Relaxed surfaces of ZnTe3La4 (Pm-3m)

Miller indices refer to the conventional cell with roughly a = 6.4 Å. A slab's termination, or an adsorbate's site, needn't be the most stable one. Unless it was free, the lattice is the bulk crystal's, which may come from another functional.

A (100) slab with N added as an adsorbate (8 La, 1 N, 6 Te and 2 Zn atoms), relaxed in RPBE with the first 8 atoms held:
17
Lattice="6.5089 0 0 0 6.5089 0 0 0 25.4034" pbc="T T F"
Te 3.254 0 6.337
Te 0 3.254 6.337
La 3.254 3.254 6.743
La 0 0 6.864
Zn 0 0 9.824
La 3.254 0 9.824
La 0 3.254 9.824
Te 3.254 3.254 9.824
La 6.474 0.033 12.914
La 3.336 3.173 13.059
Te 0.071 3.286 13.102
Te 3.221 6.438 13.101
Zn 6.341 0.167 15.957
La 0.3 3.451 16.347
La 3.055 6.207 16.345
Te 3.552 2.953 16.571
N 1.067 5.44 16.855

A (100) slab (8 La, 6 Te and 2 Zn atoms), relaxed in RPBE with the first 8 atoms held:
16
Lattice="6.5089 0 0 0 6.5089 0 0 0 25.4034" pbc="T T F"
Te 3.254 0 6.337
Te 0 3.254 6.337
La 3.254 3.254 6.743
La 0 0 6.864
Zn 0 0 9.824
La 3.254 0 9.824
La 0 3.254 9.824
Te 3.254 3.254 9.824
Te 0.001 3.255 13.027
Te 3.253 6.508 13.027
La 6.508 0.001 13.067
La 3.255 3.253 13.157
Zn 6.506 0.003 16.112
La 3.251 0.001 16.163
La 6.508 3.257 16.163
Te 3.254 3.255 16.64
